Relaxed structures from a DFT study of interstitial O in amorphous In-Ga oxide (In:Ga = 2:1)

They can include metastable forms and reference structures, such as a clean host or a free molecule. Learned potentials proposed many of the starting structures, and made any amorphous part.

A periodic cell (Ga24In48O108), relaxed in r2SCAN:
180
Lattice="13.109 0 0 0 13.109 0 0 0 13.109" pbc="T T T"
O 8.471 8.397 0.041
O 6.331 0.591 0.115
In 7.753 6.474 0.245
In 3.746 10.185 0.21
In 10.595 1.284 0.271
O 2.693 2.391 0.259
O 1.636 9.788 0.27
O 5.25 2.997 0.361
In 0.323 11.386 0.407
In 4.318 0.948 0.5
O 0.897 4.98 0.546
O 9.005 12.651 0.511
O 12.812 1.916 0.598
O 10.898 3.76 0.698
O 8.662 2.124 0.791
O 7.352 4.489 0.909
Ga 10.485 9.153 0.881
O 3.599 12.121 0.902
O 11.369 7.49 1.053
In 7.111 9.722 1.144
In 0.516 7.126 1.403
In 2.727 4.391 1.463
O 11.901 10.267 1.634
In 12.746 3.823 1.659
O 4.94 9.339 1.696
In 7.504 0.421 1.847
In 9.148 3.905 1.791
In 4.726 7.193 1.808
Ga 5.92 3.782 1.921
O 2.571 6.699 1.948
O 9.171 10.082 1.89
O 6.506 11.578 2.031
In 10.388 11.879 1.972
O 0.998 12.48 2.07
O 6.862 7.566 2.216
O 11.162 0.66 2.328
O 9.099 6.014 2.283
O 4.528 4.923 2.363
Ga 2.778 12.47 2.513
In 0.118 1.165 2.638
O 3.729 0.944 2.735
O 12.481 5.714 2.662
Ga 10.808 6.648 2.755
O 1.563 3.233 2.857
O 6.391 2.246 2.965
O 0.656 8.441 3.011
O 12.006 2.917 3.424
O 8.762 0.072 3.511
Ga 7.668 6.525 3.474
O 10.45 8.357 3.473
In 5.437 10.773 3.609
O 9.265 3.273 3.696
O 6.604 4.974 3.711
In 12.435 9.842 3.707
O 3.325 11.156 3.684
Ga 9.354 9.876 3.835
In 2.212 7.4 3.904
O 10.745 11.123 4.042
In 10.311 1.556 4.087
O 4.298 7.122 4.106
O 7.613 10.412 4.24
In 4.921 1.258 4.409
Ga 4.782 5.314 4.386
O 0.987 0.968 4.493
O 10.71 5.897 4.539
Ga 2.067 2.625 4.612
In 7.492 3.266 4.642
In 12.366 4.659 4.615
O 0.554 11.282 4.804
O 3.615 3.978 4.88
O 5.781 12.53 4.95
O 1.106 6.247 5.243
O 7.808 7.193 5.165
Ga 2.282 10.74 5.159
In 7.943 12.405 5.299
O 2.396 8.887 5.454
O 5.229 9.682 5.508
In 10.347 7.602 5.557
O 11.494 0.878 5.681
O 0.822 3.579 5.729
O 12.114 8.848 5.673
Ga 0.044 12.904 5.735
O 3.297 1.646 5.758
O 6.018 2.407 5.818
O 9.409 9.438 5.779
O 8.747 1.459 5.903
In 7.327 9.259 6.03
O 11.253 3.809 6.241
O 5.259 5.836 6.194
O 7.952 4.513 6.318
In 4.409 7.902 6.333
In 0.75 8.055 6.603
O 2.963 11.614 6.626
Ga 7.036 6.117 6.736
In 11.045 10.497 6.671
Ga 1.237 5.074 6.792
In 4.18 3.413 6.908
In 5.077 11.518 6.944
O 9.546 11.989 6.865
O 7.125 11.216 6.978
Ga 10.062 0.628 7.081
In 12.51 2.444 7.076
O 0.799 0.863 7.229
O 12.385 11.94 7.196
In 9.815 4.747 7.28
O 9.524 6.878 7.29
O 6.483 7.929 7.393
In 7.422 2.4 7.483
O 0.03 6.332 7.519
In 2.865 0.481 7.582
O 2.857 4.993 7.625
O 3.03 7.786 7.941
O 0.708 9.659 7.86
O 4.948 0.303 7.989
O 5.792 3.472 8.233
O 8.461 0.7 8.415
O 11.176 1.338 8.404
O 0.336 3.853 8.418
O 10.718 9.365 8.437
O 3.053 2.362 8.542
O 4.566 10.213 8.54
O 8.832 3.445 8.671
O 7.124 5.881 8.743
In 2.538 10.094 8.711
In 8.146 11.707 8.765
Ga 10.275 7.579 8.859
Ga 3.013 6.25 8.977
In 13.033 12.956 8.969
O 10.604 5.519 9.141
Ga 7.051 7.801 9.211
O 2.117 12.23 9.249
Ga 1.536 2.852 9.402
In 12.707 5.639 9.418
O 7.569 9.721 9.438
In 12.539 9.604 9.53
Ga 5.933 4.594 9.709
In 5.465 0.982 9.928
In 9.53 1.84 9.922
O 11.88 7.626 9.981
O 0.566 1.457 10.14
O 4.431 5.717 10.086
O 1.571 6.191 10.146
O 8.814 7.542 10.056
O 6.466 12.211 10.102
In 8.798 5.223 10.209
O 12.134 11.539 10.184
O 1.338 9.532 10.415
In 5.611 10.242 10.394
O 5.787 8.078 10.537
O 5.391 2.964 10.703
O 9.225 11.545 10.759
O 7.622 1.396 10.939
Ga 2.77 12.371 11.014
O 1.762 3.575 11.105
O 7.058 4.842 11.248
O 3.855 0.752 11.334
O 10.714 0.878 11.327
O 9.586 3.46 11.271
In 8.704 9.43 11.278
O 3.837 10.892 11.342
Ga 10.89 12.13 11.38
O 12.381 5.155 11.482
Ga 4.679 6.915 11.592
In 3.795 3.455 11.832
Ga 1.398 5.393 11.867
Ga 1.741 8.632 11.903
In 11.466 7.277 12
In 7.586 12.544 11.961
Ga 10.818 4.436 12.122
O 10.746 9.325 12.115
O 1.346 12.654 12.142
In 1.078 1.626 12.182
O 9.738 5.986 12.202
O 3.496 8.212 12.2
O 6.94 10.468 12.237
In 7.148 2.884 12.334
O 0.557 7.308 12.423
O 3.239 5.343 12.542
O 5.677 6.699 13.1
O 11.578 12.252 13.086

A periodic cell (Ga24In48O109), relaxed in r2SCAN:
181
Lattice="13.109 0 0 0 13.109 0 0 0 13.109" pbc="T T T"
O 6.347 0.617 0.117
In 3.804 10.175 0.079
In 7.756 6.458 0.23
In 10.58 1.263 0.287
O 2.67 2.362 0.261
O 1.702 9.789 0.311
O 5.211 3 0.367
In 0.334 11.34 0.381
In 4.321 0.964 0.464
O 8.999 12.624 0.511
O 12.778 1.916 0.621
O 0.814 4.96 0.652
O 8.657 2.118 0.776
O 10.892 3.783 0.773
O 3.654 12.104 0.774
O 7.305 4.473 0.928
Ga 10.577 9.147 0.916
O 11.378 7.447 1.099
In 7.121 9.701 1.11
In 2.691 4.409 1.502
In 0.49 7.059 1.541
O 4.964 9.329 1.575
In 4.739 7.179 1.717
O 11.938 10.271 1.655
In 7.509 0.411 1.847
In 12.713 3.802 1.797
In 9.103 3.901 1.796
Ga 5.864 3.781 1.93
O 9.21 9.994 1.909
O 2.563 6.718 1.965
O 6.542 11.553 2.027
In 10.351 11.855 2.002
O 1.048 12.436 2.029
O 6.894 7.57 2.124
O 9.055 6.027 2.232
O 11.14 0.637 2.335
O 4.479 4.871 2.438
Ga 2.842 12.391 2.399
In 0.087 1.065 2.585
O 3.759 0.869 2.689
Ga 10.741 6.61 2.805
O 1.566 3.16 2.868
O 12.428 5.702 2.852
O 6.366 2.266 2.981
O 0.736 8.522 3.017
O 8.779 0.053 3.489
O 11.994 2.86 3.509
Ga 7.649 6.583 3.458
O 10.58 8.326 3.541
In 5.492 10.758 3.612
O 3.361 11.082 3.584
O 9.208 3.228 3.683
In 12.476 9.86 3.735
O 6.572 5.048 3.75
In 2.464 7.763 3.831
O 4.482 7.28 3.875
Ga 9.42 9.808 3.867
In 10.3 1.551 4.126
O 10.764 11.11 4.052
O 7.696 10.432 4.254
In 4.909 1.253 4.374
O 0.893 0.904 4.476
Ga 4.821 5.545 4.452
O 10.391 5.808 4.547
Ga 1.856 2.5 4.603
In 7.445 3.332 4.639
In 12.102 4.603 4.769
O 0.583 11.311 4.802
O 5.811 12.559 4.912
O 3.5 4.364 5.093
O 7.715 7.269 5.135
Ga 2.337 10.875 5.123
O 1.495 6.596 5.276
In 7.966 12.411 5.291
O 2.568 9.075 5.543
O 5.31 9.752 5.526
O 11.447 0.774 5.69
O 3.256 1.798 5.669
O 0.807 3.7 5.681
In 10.55 7.547 5.656
O 12.236 8.911 5.712
O 5.953 2.461 5.809
O 9.493 9.365 5.785
Ga 13.102 12.88 5.76
O 8.696 1.396 5.9
In 7.405 9.282 6.032
Ga 2.032 5.085 6.066
O 10.973 3.46 6.181
O 5.239 6.129 6.237
O 7.889 4.536 6.342
O 3.066 11.871 6.449
O 12.027 6.055 6.523
In 0.921 8.17 6.625
Ga 7.071 6.226 6.731
In 4.482 8.199 6.709
In 11.066 10.482 6.69
In 5.102 11.595 6.908
O 9.569 11.955 6.929
In 4.22 3.325 6.984
O 7.14 11.258 6.985
Ga 10.061 0.615 7.093
In 12.486 2.487 7.141
O 0.767 0.902 7.204
In 9.826 4.799 7.208
O 12.437 11.889 7.227
O 9.35 6.91 7.284
In 7.474 2.438 7.461
O 13.068 6.451 7.483
O 6.568 8.031 7.468
In 2.821 0.502 7.598
O 2.833 4.89 7.695
O 4.926 0.366 7.967
O 0.781 9.678 7.977
O 2.934 7.752 8.066
O 5.822 3.393 8.305
O 8.479 0.724 8.421
O 11.191 1.27 8.435
O 10.728 9.312 8.428
O 4.538 10.083 8.374
O 3.009 2.348 8.573
O 0.12 3.749 8.606
O 8.882 3.466 8.659
O 7.084 5.883 8.766
Ga 10.243 7.543 8.848
In 8.189 11.722 8.759
Ga 2.94 6.163 9.015
In 2.553 10.046 8.986
In 13.003 12.944 8.973
O 10.591 5.557 9.082
O 2.125 12.21 9.223
Ga 7.111 7.789 9.251
Ga 1.476 2.85 9.431
In 12.683 5.597 9.407
O 7.613 9.739 9.452
In 12.513 9.565 9.562
Ga 5.939 4.595 9.738
In 5.49 1.04 9.898
In 9.554 1.843 9.922
O 11.864 7.589 10.008
O 6.46 12.23 10.044
O 4.397 5.689 10.116
O 8.825 7.529 10.093
O 0.629 1.371 10.165
In 8.826 5.181 10.196
O 1.502 6.15 10.169
O 12.114 11.515 10.187
In 5.649 10.264 10.302
O 5.77 8.109 10.489
O 1.246 9.5 10.56
O 5.352 2.993 10.746
O 9.227 11.554 10.779
O 7.605 1.412 10.923
Ga 2.768 12.416 10.989
O 1.707 3.558 11.138
O 3.773 10.831 11.139
O 3.903 0.729 11.315
O 10.715 0.872 11.345
O 9.646 3.451 11.265
O 7.096 4.814 11.253
In 8.727 9.45 11.287
Ga 10.898 12.128 11.396
O 12.372 5.146 11.511
Ga 4.699 6.949 11.535
In 3.744 3.487 11.853
Ga 1.294 5.365 11.93
In 7.569 12.551 11.945
In 11.466 7.25 12.028
Ga 1.707 8.566 12.012
O 1.361 12.635 12.145
In 1.049 1.609 12.212
Ga 10.827 4.421 12.186
O 9.736 5.963 12.216
O 3.493 8.199 12.153
O 10.772 9.305 12.151
O 6.886 10.503 12.209
In 7.111 2.871 12.354
O 0.539 7.255 12.525
O 3.127 5.323 12.604
O 5.661 6.61 13.035
O 8.41 8.394 13.074
O 11.588 12.233 13.1

A periodic cell (Ga24In48O109), relaxed in HSE06:
181
Lattice="13.109 0 0 0 13.109 0 0 0 13.109" pbc="T T T"
In 3.778 10.15 0.048
O 6.351 0.539 0.154
O 2.696 2.312 0.248
In 10.562 1.256 0.292
O 5.256 2.95 0.315
In 7.738 6.467 0.274
O 1.69 9.781 0.283
In 4.336 0.921 0.443
In 0.352 11.345 0.379
O 9.018 12.629 0.527
O 12.779 1.906 0.621
O 0.783 4.939 0.662
O 8.645 2.121 0.764
O 10.872 3.767 0.771
O 3.648 12.071 0.753
O 7.306 4.477 0.932
Ga 10.611 9.147 0.945
O 11.373 7.437 1.113
In 7.087 9.687 1.091
In 2.662 4.429 1.52
O 4.959 9.271 1.47
In 0.474 7.039 1.556
In 4.723 7.148 1.688
O 11.964 10.277 1.66
In 12.687 3.789 1.802
In 9.09 3.889 1.805
In 7.521 0.376 1.851
Ga 5.84 3.759 1.884
O 9.221 9.984 1.9
O 2.532 6.698 1.979
In 10.379 11.839 1.979
O 1.068 12.446 2.014
O 6.883 7.55 2.118
O 6.547 11.501 2.058
O 11.13 0.632 2.33
O 9.051 6.012 2.262
O 4.482 4.867 2.38
Ga 2.863 12.372 2.382
In 0.074 1.05 2.568
O 3.804 0.829 2.67
Ga 10.735 6.607 2.823
O 1.562 3.154 2.861
O 12.416 5.688 2.857
O 6.342 2.3 2.985
O 0.729 8.509 3.024
O 8.753 0.081 3.506
O 11.974 2.865 3.513
Ga 7.641 6.598 3.469
O 10.58 8.328 3.546
O 3.384 11.076 3.582
O 9.17 3.208 3.685
In 12.489 9.864 3.744
In 5.513 10.801 3.669
O 6.55 5.089 3.782
O 4.463 7.287 3.822
In 2.457 7.762 3.836
Ga 9.432 9.822 3.865
O 10.778 11.116 4.017
In 10.287 1.549 4.124
O 7.725 10.468 4.288
In 4.91 1.271 4.36
O 0.855 0.912 4.46
Ga 4.839 5.605 4.486
Ga 1.824 2.492 4.595
In 7.409 3.372 4.63
O 10.414 5.819 4.566
In 12.104 4.605 4.781
O 0.599 11.321 4.795
O 5.819 12.589 4.924
O 3.555 4.401 5.113
O 7.726 7.303 5.135
Ga 2.352 10.881 5.12
O 1.522 6.612 5.305
In 7.965 12.439 5.31
O 2.57 9.084 5.544
O 5.328 9.771 5.547
O 3.253 1.821 5.631
O 11.428 0.774 5.686
O 0.823 3.722 5.666
In 10.566 7.559 5.661
O 12.243 8.93 5.712
Ga 13.084 12.883 5.749
O 5.967 2.449 5.807
O 9.514 9.375 5.785
O 8.705 1.383 5.926
In 7.428 9.311 6.041
Ga 2.065 5.088 6.058
O 11 3.487 6.21
O 5.252 6.235 6.241
O 7.889 4.562 6.333
O 3.094 11.904 6.417
O 12.044 6.087 6.532
In 0.923 8.183 6.624
Ga 7.085 6.262 6.735
In 11.066 10.479 6.714
In 4.505 8.251 6.77
In 5.108 11.619 6.927
In 4.211 3.305 6.982
O 7.14 11.289 6.994
O 9.575 11.95 6.969
Ga 10.063 0.611 7.103
O 0.754 0.9 7.191
In 12.48 2.486 7.166
In 9.82 4.81 7.207
O 12.436 11.888 7.216
O 9.371 6.913 7.282
In 7.483 2.455 7.451
O 13.026 6.5 7.499
O 6.608 8.073 7.481
In 2.806 0.491 7.599
O 2.852 4.903 7.693
O 4.901 0.368 7.993
O 0.8 9.669 7.99
O 2.956 7.768 8.103
O 5.829 3.429 8.261
O 8.474 0.737 8.44
O 11.191 1.268 8.439
O 10.765 9.289 8.421
O 4.534 10.096 8.37
O 2.967 2.345 8.53
O 8.885 3.47 8.644
O 0.12 3.75 8.613
O 7.088 5.906 8.768
In 8.193 11.737 8.769
Ga 10.256 7.535 8.854
Ga 2.937 6.163 9.023
In 2.56 10.021 9.012
In 13.008 12.929 8.963
O 10.587 5.56 9.084
O 2.123 12.193 9.214
Ga 7.137 7.808 9.254
Ga 1.464 2.837 9.44
In 12.678 5.598 9.41
O 7.635 9.762 9.467
In 12.524 9.552 9.559
Ga 5.921 4.594 9.718
In 5.489 1.028 9.912
In 9.544 1.851 9.922
O 11.862 7.588 10.033
O 6.471 12.237 10.042
O 4.407 5.719 10.115
O 8.837 7.54 10.092
O 0.627 1.349 10.164
In 8.82 5.189 10.189
O 1.496 6.111 10.175
O 12.107 11.507 10.169
In 5.669 10.285 10.301
O 5.793 8.145 10.481
O 1.24 9.474 10.561
O 5.287 2.992 10.686
O 9.234 11.558 10.793
O 7.584 1.411 10.941
Ga 2.768 12.397 10.977
O 1.702 3.522 11.149
O 3.773 10.809 11.113
O 9.644 3.461 11.244
O 7.094 4.761 11.211
O 3.925 0.68 11.31
In 8.721 9.457 11.305
O 10.684 0.874 11.357
Ga 10.906 12.137 11.387
O 12.357 5.134 11.508
Ga 4.732 6.986 11.506
In 3.744 3.47 11.875
Ga 1.274 5.328 11.939
In 7.583 12.553 11.948
In 11.449 7.24 12.04
Ga 1.685 8.531 12.01
O 3.471 8.174 12.113
O 1.365 12.627 12.132
In 1.058 1.593 12.218
Ga 10.811 4.42 12.189
O 9.725 5.959 12.224
O 10.74 9.274 12.184
O 6.9 10.527 12.201
In 7.137 2.887 12.338
O 0.519 7.236 12.544
O 3.087 5.268 12.63
O 5.651 6.58 13.011
O 8.33 8.388 13.05
O 11.604 12.217 13.086

A periodic cell (Ga24In48O108), relaxed in HSE06:
180
Lattice="13.109 0 0 0 13.109 0 0 0 13.109" pbc="T T T"
O 6.343 0.54 0.139
In 3.762 10.176 0.163
In 10.583 1.257 0.278
O 2.714 2.36 0.252
O 5.287 2.971 0.323
In 7.711 6.472 0.287
O 1.663 9.811 0.264
In 0.351 11.395 0.397
In 4.341 0.937 0.472
O 9.015 12.64 0.522
O 12.812 1.894 0.603
O 0.841 4.973 0.576
O 10.887 3.749 0.696
O 8.665 2.117 0.783
O 3.632 12.108 0.849
O 7.357 4.482 0.921
Ga 10.582 9.148 0.917
O 11.369 7.454 1.09
In 7.105 9.719 1.106
In 2.695 4.399 1.464
In 0.488 7.055 1.462
O 4.963 9.305 1.606
O 11.95 10.276 1.645
In 12.725 3.791 1.67
In 7.51 0.397 1.847
In 9.144 3.885 1.798
In 4.722 7.173 1.77
Ga 5.902 3.76 1.904
O 9.207 10.017 1.876
In 10.394 11.84 1.945
O 2.555 6.7 1.953
O 1.043 12.486 2.048
O 6.538 11.531 2.053
O 6.862 7.506 2.182
O 11.16 0.61 2.314
O 9.096 5.978 2.344
O 4.505 4.879 2.354
Ga 2.83 12.451 2.46
In 0.111 1.124 2.627
O 3.78 0.911 2.71
O 12.433 5.652 2.731
O 1.542 3.224 2.843
Ga 10.788 6.629 2.802
O 6.387 2.251 2.963
O 0.648 8.44 3.012
O 11.947 2.841 3.384
O 8.739 0.053 3.513
Ga 7.637 6.517 3.495
O 10.497 8.344 3.515
In 5.474 10.786 3.638
O 3.364 11.146 3.641
O 9.248 3.226 3.696
O 6.565 4.978 3.732
In 12.477 9.873 3.727
Ga 9.385 9.859 3.84
In 2.298 7.548 3.867
O 4.352 7.16 4.008
O 10.761 11.115 4.009
In 10.273 1.486 4.073
O 7.658 10.42 4.263
In 4.912 1.259 4.406
Ga 4.743 5.354 4.378
O 0.936 1.026 4.499
Ga 2.019 2.676 4.613
In 7.469 3.284 4.631
In 12.161 4.496 4.621
O 10.686 5.903 4.613
O 0.587 11.335 4.784
O 3.557 4.052 4.921
O 5.795 12.547 4.946
Ga 2.322 10.819 5.141
O 7.752 7.212 5.171
O 1.371 6.445 5.322
In 7.938 12.409 5.314
O 2.47 8.987 5.462
O 5.269 9.699 5.513
In 10.471 7.641 5.604
O 11.458 0.868 5.681
O 3.275 1.694 5.728
O 0.746 3.68 5.695
O 12.183 8.903 5.699
Ga 0.027 12.94 5.734
O 6.003 2.417 5.801
O 9.447 9.432 5.785
O 8.707 1.416 5.906
In 7.36 9.263 6.032
O 5.209 5.932 6.18
O 11.141 3.713 6.282
O 7.918 4.536 6.306
In 4.414 7.966 6.372
In 0.836 8.099 6.623
O 3.027 11.736 6.551
Ga 1.294 5.173 6.683
Ga 6.993 6.142 6.718
In 11.05 10.515 6.703
In 4.143 3.42 6.911
O 9.549 11.987 6.908
O 7.13 11.229 6.982
In 5.091 11.547 6.958
Ga 10.04 0.64 7.086
In 12.481 2.458 7.146
O 0.781 0.891 7.229
O 12.412 11.938 7.185
In 9.763 4.773 7.286
O 9.573 6.897 7.276
O 6.497 7.964 7.403
In 7.398 2.413 7.47
O 0.041 6.336 7.481
In 2.862 0.504 7.565
O 2.813 4.965 7.669
O 0.767 9.666 7.907
O 4.942 0.327 8.001
O 3.042 7.787 7.976
O 5.774 3.514 8.192
O 8.435 0.72 8.424
O 11.148 1.324 8.417
O 10.766 9.344 8.428
O 3.012 2.36 8.523
O 0.266 3.813 8.483
O 4.562 10.226 8.526
O 8.8 3.45 8.66
O 7.118 5.901 8.734
In 2.563 10.061 8.826
In 8.153 11.723 8.765
Ga 10.289 7.571 8.867
Ga 2.989 6.237 8.995
In 13.067 12.926 8.96
O 10.592 5.524 9.136
Ga 7.074 7.817 9.202
O 2.129 12.214 9.239
Ga 1.507 2.835 9.414
In 12.707 5.636 9.384
O 7.595 9.74 9.439
In 12.556 9.583 9.534
Ga 5.92 4.6 9.692
In 5.47 0.986 9.932
In 9.513 1.852 9.916
O 8.821 7.551 10.045
O 11.883 7.615 9.995
O 4.43 5.746 10.097
O 6.484 12.229 10.089
O 0.58 1.409 10.151
In 8.799 5.237 10.218
O 1.55 6.165 10.163
O 12.135 11.525 10.162
In 5.641 10.275 10.369
O 5.812 8.121 10.523
O 1.32 9.491 10.46
O 5.341 2.974 10.659
O 9.235 11.538 10.764
O 7.603 1.406 10.953
Ga 2.783 12.373 11.005
O 1.747 3.537 11.119
O 9.598 3.471 11.244
O 7.062 4.805 11.215
O 3.89 0.721 11.329
O 10.671 0.875 11.339
In 8.696 9.43 11.288
O 3.832 10.866 11.287
Ga 10.901 12.138 11.356
O 12.378 5.148 11.467
Ga 4.718 6.972 11.549
In 3.79 3.454 11.842
Ga 1.353 5.35 11.878
In 11.468 7.252 12.011
Ga 1.721 8.596 11.953
In 7.602 12.553 11.955
Ga 10.819 4.431 12.122
O 1.367 12.653 12.137
In 1.086 1.613 12.193
O 9.743 5.979 12.205
O 3.487 8.197 12.174
O 10.72 9.269 12.155
O 6.941 10.508 12.218
In 7.164 2.902 12.325
O 0.53 7.299 12.481
O 3.166 5.28 12.582
O 5.639 6.627 13.072
O 8.345 8.377 13.088
O 11.593 12.216 13.06

A periodic cell (Ga24In48O108), relaxed in r2SCAN:
180
Lattice="13.109 0 0 0 13.109 0 0 0 13.109" pbc="T T T"
O 6.315 0.656 0.135
O 2.65 2.444 0.25
In 3.752 10.219 0.173
In 10.556 1.245 0.274
O 1.639 9.846 0.291
O 5.189 3.053 0.42
In 0.302 11.415 0.372
In 4.284 1.019 0.501
O 8.951 12.625 0.525
O 12.768 1.899 0.599
O 0.833 4.986 0.565
O 10.909 3.8 0.695
O 8.663 2.134 0.811
O 7.332 4.492 0.946
O 3.645 12.16 0.872
Ga 10.626 9.138 0.97
O 11.391 7.43 1.092
In 7.095 9.635 1.15
In 2.693 4.441 1.461
In 0.479 7.06 1.45
In 12.732 3.799 1.702
O 4.889 9.347 1.685
O 11.928 10.322 1.666
In 9.159 3.953 1.779
In 4.715 7.206 1.823
In 7.471 0.409 1.864
O 9.192 9.922 1.91
Ga 5.894 3.813 1.978
O 2.559 6.706 1.978
In 10.274 11.832 2.02
O 1.023 12.456 2.043
O 6.545 11.524 2.057
O 6.806 7.583 2.224
O 11.113 0.601 2.316
O 9.12 6.008 2.409
O 4.465 4.898 2.458
Ga 2.803 12.455 2.482
In 0.048 1.075 2.59
O 3.692 0.963 2.752
O 1.555 3.222 2.842
O 12.453 5.664 2.789
Ga 10.803 6.632 2.893
O 6.374 2.234 2.986
O 0.666 8.491 2.955
O 11.977 2.835 3.419
O 8.746 0.043 3.5
Ga 7.637 6.545 3.461
O 10.664 8.35 3.552
In 5.466 10.731 3.63
O 9.26 3.261 3.679
O 6.571 4.965 3.713
In 12.481 9.902 3.718
O 3.351 11.171 3.678
In 2.282 7.643 3.866
Ga 9.424 9.732 3.9
In 10.276 1.524 4.082
O 4.325 7.197 4.126
O 10.711 11.104 4.063
O 7.692 10.362 4.283
In 4.93 1.215 4.405
Ga 4.797 5.4 4.429
O 0.917 0.924 4.455
Ga 1.943 2.487 4.543
In 7.49 3.268 4.635
In 12.212 4.526 4.676
O 10.684 5.902 4.714
O 0.575 11.364 4.792
O 3.421 4.249 5.023
O 5.814 12.52 4.953
O 7.584 7.196 5.156
Ga 2.293 10.832 5.173
O 1.285 6.461 5.307
In 7.966 12.337 5.292
O 2.443 9.005 5.489
O 5.277 9.71 5.535
O 0.808 3.618 5.648
O 11.453 0.85 5.677
O 3.275 1.738 5.698
O 12.306 9.041 5.684
O 5.949 2.469 5.809
O 9.504 9.28 5.799
Ga 13.105 12.92 5.759
O 8.696 1.444 5.89
In 10.806 7.578 5.858
Ga 2.016 4.995 6.039
In 7.404 9.2 6.067
O 11.108 3.638 6.237
O 5.228 5.84 6.25
O 7.896 4.489 6.332
In 4.432 7.971 6.377
In 11.035 10.533 6.648
O 3.007 11.733 6.594
Ga 7.033 6.146 6.734
In 0.855 8.068 6.727
O 9.531 11.988 6.841
In 4.246 3.31 6.992
O 7.135 11.177 7.008
In 5.091 11.518 6.964
Ga 10.052 0.63 7.074
O 0.779 0.906 7.209
In 12.505 2.498 7.163
In 9.786 4.8 7.226
O 12.385 11.95 7.228
O 9.364 6.9 7.263
O 12.406 6.787 7.357
O 6.454 7.936 7.447
In 7.46 2.408 7.463
In 2.836 0.496 7.599
O 2.828 4.845 7.657
O 2.939 7.672 7.859
O 0.772 9.721 7.925
O 4.936 0.343 7.969
O 8.466 0.69 8.418
O 11.166 1.306 8.417
O 5.815 3.312 8.367
O 10.682 9.369 8.403
O 0.189 3.866 8.513
O 4.526 10.164 8.526
O 3.024 2.344 8.59
O 8.854 3.449 8.658
O 7.07 5.835 8.77
Ga 10.236 7.568 8.829
In 8.121 11.699 8.793
Ga 2.968 6.169 8.935
In 2.523 10.172 8.882
In 12.99 12.981 8.988
O 10.563 5.549 9.095
In 12.672 5.756 9.201
Ga 7.014 7.773 9.254
O 2.103 12.29 9.272
Ga 1.481 2.917 9.39
In 12.497 9.602 9.501
O 7.521 9.712 9.48
Ga 5.931 4.598 9.754
In 5.485 1.064 9.901
In 9.524 1.836 9.92
O 1.492 6.204 10.045
O 8.777 7.526 10.05
O 11.815 7.662 10.018
O 0.552 1.478 10.132
O 4.374 5.671 10.077
O 6.423 12.231 10.091
In 8.816 5.183 10.178
O 12.099 11.535 10.183
In 5.589 10.233 10.4
O 1.254 9.56 10.487
O 5.721 8.041 10.56
O 5.404 3.033 10.812
O 9.18 11.52 10.779
O 7.589 1.412 10.94
Ga 2.778 12.461 11.031
O 1.727 3.607 11.098
O 3.888 0.809 11.336
O 10.675 0.853 11.331
O 9.617 3.447 11.259
O 7.095 4.907 11.319
In 8.659 9.406 11.309
O 3.779 10.915 11.278
O 12.38 5.186 11.395
Ga 10.849 12.107 11.379
Ga 4.547 6.896 11.601
In 3.743 3.531 11.837
Ga 1.253 5.419 11.817
In 11.432 7.262 12.011
Ga 1.685 8.657 11.963
In 7.524 12.538 11.968
Ga 10.858 4.429 12.095
In 1.034 1.68 12.17
O 9.738 5.954 12.174
O 3.456 8.271 12.175
O 10.675 9.29 12.207
O 1.35 12.716 12.155
O 6.856 10.499 12.263
In 7.103 2.844 12.405
O 0.536 7.302 12.448
O 3.12 5.421 12.494
O 8.232 8.291 13.034
In 7.608 6.354 13.06
O 5.529 6.585 13.107
O 11.534 12.23 13.081
